Relaxed crystal structures

LaW2N3 (C2/m), relaxed in r2SCAN:
{"group": "C2/m", "cell": {"a": 11.165, "b": 3.199, "c": 4.388, "beta": 107}, "sites": [["La", "2a", 0, 0, 0], ["W", "4i", 0.3084, 0, 0.3566], ["N", "2d", 0, 0.5, 0.5], ["N", "4i", 0.3162, 0, 0.8544]]}

LaW2N3 (I4/mmm), relaxed in r2SCAN:
{"group": "I4/mmm", "cell": {"a": 4.018, "c": 20.742}, "sites": [["La", "4e", 0, 0, 0.3161], ["W", "4c", 0, 0.5, 0], ["W", "4e", 0, 0, 0.1023], ["N", "8g", 0, 0.5, 0.0997], ["N", "4e", 0, 0, 0.1981]]}

LaW2N3 (P4/mmm), relaxed in r2SCAN:
{"group": "P4/mmm", "cell": {"a": 4.038, "c": 15.065}, "sites": [["W", "2f", 0, 0.5, 0], ["W", "2g", 0, 0, 0.1309], ["N", "4i", 0, 0.5, 0.138], ["La", "2h", 0.5, 0.5, 0.2489], ["N", "4i", 0, 0.5, 0.3653], ["W", "2g", 0, 0, 0.3726], ["La", "1d", 0.5, 0.5, 0.5], ["N", "1b", 0, 0, 0.5]]}

LaW2N3 (P4/mmm), relaxed in r2SCAN:
{"group": "P4/mmm", "cell": {"a": 4.076, "c": 14.441}, "sites": [["W", "2f", 0, 0.5, 0], ["N", "1c", 0.5, 0.5, 0], ["W", "2g", 0, 0, 0.1371], ["N", "4i", 0, 0.5, 0.1445], ["La", "2h", 0.5, 0.5, 0.2535], ["N", "4i", 0, 0.5, 0.3784], ["W", "2g", 0, 0, 0.3773], ["La", "1d", 0.5, 0.5, 0.5]]}

LaWN2 (P4/mmm), relaxed in r2SCAN:
{"group": "P4/mmm", "cell": {"a": 4.034, "c": 3.546}, "sites": [["W", "1a", 0, 0, 0], ["N", "2f", 0, 0.5, 0], ["La", "1d", 0.5, 0.5, 0.5]]}

LaW2N3 (Cmmm), relaxed in r2SCAN:
{"group": "Cmmm", "cell": {"a": 4.036, "b": 12.228, "c": 3.403}, "sites": [["La", "2c", 0.5, 0, 0.5], ["W", "4i", 0, 0.1659, 0], ["N", "2a", 0, 0, 0], ["N", "4i", 0, 0.3358, 0]]}

LaW2N3 (P4/mmm), relaxed in r2SCAN:
{"group": "P4/mmm", "cell": {"a": 4.075, "c": 28.901}, "sites": [["W", "1a", 0, 0, 0], ["N", "2f", 0, 0.5, 0], ["La", "2h", 0.5, 0.5, 0.062], ["N", "4i", 0, 0.5, 0.1171], ["W", "2g", 0, 0, 0.1208], ["W", "4i", 0, 0.5, 0.1893], ["N", "2h", 0.5, 0.5, 0.1894], ["W", "2g", 0, 0, 0.258], ["N", "4i", 0, 0.5, 0.2615], ["La", "2h", 0.5, 0.5, 0.3161], ["W", "2g", 0, 0, 0.3781], ["N", "4i", 0, 0.5, 0.3785], ["La", "2h", 0.5, 0.5, 0.4389], ["W", "1b", 0, 0, 0.5], ["N", "2e", 0, 0.5, 0.5]]}

LaW2N3 (I-4m2), relaxed in r2SCAN:
{"group": "I-4m2", "cell": {"a": 4.082, "c": 20.836}, "sites": [["La", "4e", 0, 0, 0.3197], ["W", "4f", 0, 0.5, 0.0007], ["W", "4e", 0, 0, 0.0932], ["N", "2b", 0, 0, 0.5], ["N", "4f", 0, 0.5, 0.0986], ["N", "4f", 0, 0.5, 0.8959], ["N", "2c", 0, 0.5, 0.25]]}

LaW4N5 (P4/mmm), relaxed in r2SCAN:
{"group": "P4/mmm", "cell": {"a": 4.103, "c": 7.399}, "sites": [["W", "2f", 0, 0.5, 0], ["N", "1c", 0.5, 0.5, 0], ["W", "2g", 0, 0, 0.2683], ["N", "4i", 0, 0.5, 0.2807], ["La", "1d", 0.5, 0.5, 0.5]]}

LaW2N3 (P2/m), relaxed in r2SCAN:
{"group": "P2/m", "cell": {"a": 9.251, "b": 4.023, "c": 7.71, "beta": 119.33}, "sites": [["W", "1b", 0, 0.5, 0], ["W", "2m", 0.2434, 0, 0.1337], ["W", "2m", -0.0071, 0, 0.7402], ["W", "1d", 0.5, 0, 0], ["N", "2n", 0.2573, 0.5, 0.1441], ["N", "2n", -0.0125, 0.5, 0.7156], ["N", "2m", 0.2455, 0, 0.8551], ["N", "2m", 0.7271, 0, 0.5891], ["N", "1e", 0.5, 0.5, 0], ["La", "2n", 0.2339, 0.5, 0.6627], ["La", "1h", 0.5, 0.5, 0.5]]}

LaW2N3 (Cmmm), relaxed in r2SCAN:
{"group": "Cmmm", "cell": {"a": 4.073, "b": 48.104, "c": 4.075}, "sites": [["N", "2a", 0, 0, 0], ["La", "2c", 0.5, 0, 0.5], ["W", "4i", 0, 0.0395, 0], ["N", "4i", 0, 0.4581, 0], ["N", "4j", 0, 0.0419, 0.5], ["La", "4j", 0, 0.4225, 0.5], ["W", "4i", 0, 0.1153, 0], ["N", "4i", 0, 0.3852, 0], ["N", "4j", 0, 0.1147, 0.5], ["La", "4j", 0, 0.3483, 0.5], ["N", "4i", 0, 0.3148, 0], ["N", "4j", 0, 0.1848, 0.5], ["W", "4i", 0, 0.1873, 0], ["W", "4i", 0, 0.2721, 0], ["W", "4j", 0, 0.2278, 0.5], ["N", "4j", 0, 0.2737, 0.5]]}
